Relaxed structures from a DFT study of Bi on Ge's site at the extrinsic stacking fault on (111) in Ge (Fd-3m)

They can include metastable forms, forms that only their symmetry keeps from distorting, and reference structures, such as a clean host or a free molecule. Many lattices were held, and may come from another functional. Learned potentials proposed many of the starting structures, and made any amorphous part.

A periodic cell with the fault and a point defect at one site (1 Bi and 167 Ge atoms, charge +1), relaxed in r2SCAN:
168
Lattice="12.0491 -6.9566 0 0 13.9131 0 0 0 22.9983" pbc="T T T"
Ge 6.02 -3.475 2.441
Ge 10.029 -3.475 2.448
Ge 4.026 0.009 2.448
Ge 8.034 0 2.444
Ge 2.021 3.481 2.449
Ge 6.03 3.481 2.442
Ge 10.046 3.466 2.448
Ge 0.001 6.952 2.442
Ge 4.017 6.957 2.444
Ge 8.025 6.966 2.448
Ge 2.006 10.423 2.448
Ge 0.001 0.001 2.678
Ge 8.026 -4.632 3.269
Ge 2.051 -1.183 3.302
Ge 6.029 -1.16 3.266
Ge 10.042 -1.156 3.266
Ge 4.026 2.324 3.27
Ge 8.032 2.318 3.267
Ge 0.001 2.368 3.302
Ge 2.01 5.801 3.267
Ge 6.023 5.796 3.267
Ge 10 5.773 3.301
Ge 0.002 9.266 3.27
Ge 4.02 9.274 3.267
Ge 8.032 -4.636 5.726
Ge 6.027 -1.159 5.725
Ge 10.042 -1.158 5.725
Ge 4.02 2.321 5.727
Ge 8.034 2.319 5.725
Ge 2.01 5.799 5.725
Ge 6.025 5.798 5.725
Ge 0.002 9.274 5.727
Ge 4.018 9.275 5.725
Ge 2.024 -1.167 5.754
Ge 0.001 2.336 5.754
Ge 10.028 5.79 5.753
Ge 10.04 -5.794 6.548
Ge 8.036 -2.317 6.544
Ge 2.014 1.163 6.548
Ge 6.027 1.159 6.545
Ge 10.042 1.161 6.545
Ge 4.018 4.64 6.545
Ge 2.012 8.117 6.545
Ge 6.026 8.116 6.545
Ge 0.002 11.592 6.548
Ge 4.031 -2.325 6.561
Ge 8.022 4.632 6.561
Ge 0.002 4.654 6.561
Ge 10.042 -5.796 9.027
Ge 4.023 -2.32 9.035
Ge 8.035 -2.318 9.023
Ge 2.011 1.161 9.027
Ge 6.026 1.16 9.023
Ge 10.043 1.161 9.023
Ge 0.002 4.644 9.035
Ge 4.018 4.639 9.024
Ge 8.03 4.636 9.035
Ge 2.01 8.117 9.024
Ge 6.027 8.117 9.024
Ge 0.002 11.594 9.027
Ge 8.033 -4.637 9.843
Ge 2.01 -1.159 9.842
Ge 6.029 -1.157 9.844
Ge 10.039 -1.157 9.844
Ge 0.001 2.32 9.842
Ge 4.019 2.32 9.843
Ge 8.034 2.316 9.844
Ge 2.012 5.8 9.844
Ge 6.023 5.799 9.844
Ge 10.041 5.797 9.842
Ge 0.001 9.274 9.843
Ge 4.018 9.272 9.844
Ge 8.033 -4.636 12.295
Ge 2.01 -1.159 12.295
Ge 6.028 -1.157 12.295
Ge 10.04 -1.159 12.294
Ge 0.002 2.319 12.295
Ge 4.02 2.32 12.295
Ge 8.036 2.317 12.295
Ge 2.013 5.798 12.295
Ge 6.025 5.8 12.295
Ge 10.043 5.798 12.295
Ge 0.002 9.274 12.295
Ge 4.017 9.274 12.295
Ge 6.022 -3.476 13.107
Ge 10.042 -3.478 13.11
Ge 0.001 0 13.112
Ge 4.018 0 13.111
Ge 8.034 0 13.116
Ge 2.01 3.479 13.111
Ge 6.029 3.48 13.107
Ge 10.042 3.478 13.11
Ge 0.001 6.953 13.107
Ge 4.018 6.957 13.116
Ge 8.033 6.956 13.111
Ge 2.009 10.434 13.111
Ge 10.039 -3.478 15.588
Ge 0 -0.001 15.592
Ge 4.018 0 15.589
Ge 8.032 -0.001 15.593
Ge 2.01 3.478 15.589
Ge 6.032 3.482 15.583
Ge 10.041 3.475 15.588
Ge 0 6.946 15.583
Ge 4.016 6.956 15.593
Ge 8.031 6.956 15.589
Ge 2.008 10.432 15.589
Ge 6.016 10.438 15.583
Ge 8.024 -4.633 16.393
Ge 2.01 -1.16 16.406
Ge 6.024 -1.159 16.41
Ge 10.04 -1.161 16.41
Ge 0 2.319 16.407
Ge 4.026 2.323 16.393
Ge 8.034 2.318 16.41
Ge 2.009 5.795 16.411
Ge 6.025 5.798 16.41
Ge 10.04 5.796 16.406
Ge 0 9.264 16.393
Ge 4.015 9.275 16.411
Ge 4.037 2.33 18.845
Ge -0.001 9.248 18.845
Ge 8.009 9.286 18.844
Ge 12.048 -4.626 18.865
Ge 6.024 -1.158 18.867
Ge 10.037 -1.162 18.867
Ge 8.034 2.315 18.867
Ge 2.01 5.795 18.868
Ge 6.023 5.798 18.867
Ge 10.029 5.789 18.865
Ge 4.013 9.272 18.868
Ge 2.018 12.745 18.865
Ge 2.026 1.169 19.634
Ge 10.021 8.126 19.634
Ge 0 11.572 19.633
Ge 4.023 -2.324 19.686
Ge 8.03 -2.317 19.688
Ge 6.028 1.158 19.688
Ge 10.039 1.154 19.687
Ge 0 4.645 19.686
Ge 4.018 4.639 19.688
Ge 8.025 4.632 19.686
Ge 2.009 8.111 19.688
Ge 6.02 8.115 19.688
Ge 9.85 -5.688 22.074
Ge 4.021 -2.322 22.143
Ge 8.01 -2.301 22.147
Ge 10.035 1.129 22.147
Ge 6.051 1.169 22.147
Ge 2.197 1.268 22.074
Ge 0 4.642 22.143
Ge 8.029 4.634 22.143
Ge 4.038 4.655 22.148
Ge 2.012 8.087 22.148
Ge 5.996 8.124 22.148
Ge -0.001 11.374 22.074
Ge 6.023 -3.478 22.982
Ge 10.022 -3.424 22.986
Ge 4.073 -0.012 22.986
Ge 8.032 -0.001 22.983
Ge 10.003 3.433 22.987
Ge 2.027 3.532 22.987
Ge 6.028 3.479 22.982
Ge 7.976 6.945 22.986
Ge 0 6.953 22.982
Ge 4.016 6.956 22.984
Ge 2.046 10.392 22.987
Bi -0.001 13.912 22.98
